Relaxed surfaces of Te5Sr6Sb2Mg2 (P-3m1)

Miller indices refer to the conventional cell with roughly a = 4.7 Å, c = 27.4 Å. A slab's termination, or an adsorbate's site, needn't be the most stable one. Unless it was free, the lattice is the bulk crystal's, which may come from another functional.

A (01-11) slab (6 Mg, 6 Sb, 18 Sr and 15 Te atoms), relaxed in r2SCAN+rVV10 with the first 29 atoms held:
45
Lattice="4.6893 0 0 -2.3447 27.7564 0 0 0 31.8643" pbc="T T F"
Te 2.345 0.594 11.915
Mg 2.345 15.556 12.439
Sr 0 22.615 12.763
Sb 2.345 12.689 12.863
Sr 0 2.704 12.971
Sr 0 18.649 13.35
Te 2.345 24.724 13.82
Te 2.345 4.815 14.027
Sr 0 10.89 14.497
Sr 0 26.835 14.876
Sb 2.345 16.85 14.984
Sr 0 6.924 15.084
Mg 2.345 13.983 15.408
Te 0 21.027 15.735
Te 0 1.188 15.932
Te 2.345 9.106 16.13
Mg 0 16.15 16.456
Sr 2.345 23.209 16.78
Sb 0 13.283 16.88
Sr 2.345 3.299 16.988
Sr 2.345 19.243 17.367
Te 0 25.318 17.837
Te 0 5.409 18.045
Sr 2.345 11.484 18.515
Sr 2.345 27.429 18.893
Sb 0 17.445 19.001
Sr 2.345 7.518 19.101
Mg 0 14.577 19.426
Te 2.345 1.783 19.95
Te 0 19.903 8.014
Sr 2.345 21.993 8.887
Sr 2.345 18.129 9.396
Te 0 24.197 9.817
Sb 0 16.221 10.943
Sr 2.345 26.205 10.916
Mg 0 13.593 11.666
Te 2.345 20.451 11.891
Te 0 9.682 19.973
Mg 2.345 16.54 20.198
Sr 0 3.928 20.948
Sb 2.345 13.912 20.921
Te 2.345 5.937 22.048
Sr 0 12.004 22.468
Sr 0 8.14 22.978
Te 2.345 10.23 23.851

A (01-15) slab (8 Mg, 8 Sb, 24 Sr and 20 Te atoms), relaxed in r2SCAN+rVV10:
60
Lattice="4.6893 0 0 -2.3447 34.1502 0 0 0 28.5475" pbc="T T F"
Sb 2.345 13.7 7.532
Sr 2.345 16.672 8.938
Mg 0 13.78 8.99
Te 0 4.669 9.238
Te 2.345 29.343 9.245
Te 2.345 34.095 9.202
Sr 2.345 2.385 9.316
Te 2.345 24.605 9.401
Sr 0 31.754 9.364
Mg 2.345 11.777 9.471
Sr 0 27.003 9.453
Te 2.345 19.869 9.719
Sr 0 22.285 9.674
Sr 0 7.672 10.268
Sb 0 11.009 10.844
Sb 0 15.878 11.056
Sr 0 19.089 12.041
Te 2.345 7.046 12.413
Sr 0 4.534 12.517
Mg 0 13.389 12.515
Sr 2.345 34.075 12.54
Te 2.345 2.256 12.629
Sr 2.345 29.403 12.594
Te 0 31.734 12.642
Mg 2.345 15.935 12.666
Sr 2.345 24.682 12.743
Te 0 27.021 12.719
Te 0 22.279 13.005
Sr 2.345 10.273 13.248
Sb 2.345 13.486 14.178
Sb 2.345 18.249 14.369
Sr 2.345 21.462 15.299
Te 0 9.457 15.543
Te 0 4.715 15.828
Sr 2.345 7.054 15.805
Te 0 0.001 15.905
Mg 2.345 15.801 15.881
Te 2.345 29.48 15.919
Sr 2.345 2.332 15.954
Mg 0 18.347 16.032
Sr 0 27.201 16.031
Sr 0 31.811 16.007
Te 2.345 24.689 16.134
Sr 0 12.647 16.507
Sb 0 15.858 17.492
Sb 0 20.726 17.703
Sr 0 24.063 18.28
Te 2.345 11.867 18.828
Sr 0 9.451 18.873
Sr 0 4.733 19.095
Te 2.345 7.13 19.147
Mg 2.345 19.958 19.076
Sr 2.345 29.35 19.232
Sr 2.345 34.132 19.184
Te 2.345 2.392 19.302
Te 0 27.066 19.309
Te 0 31.791 19.346
Sr 2.345 15.064 19.61
Mg 0 17.955 19.558
Sb 2.345 18.036 21.015

A (0001) slab (2 Mg, 2 Sb, 6 Sr and 5 Te atoms), relaxed in r2SCAN+rVV10:
15
Lattice="4.6893 0 0 -2.3447 4.0611 0 0 0 40.8677" pbc="T T F"
Mg 2.345 1.354 7.916
Sb 0 2.707 8.511
Sr 0 0 10.63
Te 2.345 1.354 12.634
Sr 0 0 14.639
Te 0 2.707 16.569
Sr 2.345 1.354 18.502
Te 0 0 20.434
Sr 0 2.707 22.366
Te 2.345 1.354 24.298
Sr 0 0 26.229
Te 0 2.707 28.234
Sr 0 0 30.238
Sb 2.345 1.354 32.357
Mg 0 2.707 32.952
